Relaxed crystal structures

Rb2ThH6 (P-62m), relaxed in r2SCAN:
{"group": "P-62m", "cell": {"a": 6.873, "c": 3.823}, "sites": [["Th", "1a", 0, 0, 0], ["Rb", "2d", "1/3", "2/3", 0.5], ["H", "3f", 0.6718, 0, 0], ["H", "3g", 0.1981, 0, 0.5]]}

RbBaH3 (P4/nmm), relaxed in r2SCAN:
{"group": "P4/nmm", "origin": 1, "cell": {"a": 4.125, "c": 12.74}, "sites": [["Ba", "2c", 0, 0.5, 0.1224], ["Rb", "2c", 0, 0.5, 0.6134], ["H", "2a", 0, 0, 0], ["H", "2c", 0, 0.5, 0.8275], ["H", "2c", 0, 0.5, 0.3669]]}

RbBaH3 (P4/nmm), relaxed in r2SCAN:
{"group": "P4/nmm", "origin": 1, "cell": {"a": 4.133, "c": 25.551}, "sites": [["Ba", "2c", 0, 0.5, 0.0698], ["Ba", "2c", 0, 0.5, 0.8075], ["Rb", "2c", 0, 0.5, 0.3242], ["Rb", "2c", 0, 0.5, 0.5598], ["H", "4f", 0, 0, 0.1311], ["H", "2c", 0, 0.5, 0.9615], ["H", "2c", 0, 0.5, 0.2172], ["H", "2c", 0, 0.5, 0.6839], ["H", "2c", 0, 0.5, 0.4426]]}

RbH (Fm-3m), relaxed in r2SCAN:
{"group": "Fm-3m", "cell": {"a": 6.004}, "sites": [["Rb", "4a", 0, 0, 0], ["H", "4b", 0.5, 0.5, 0.5]]}
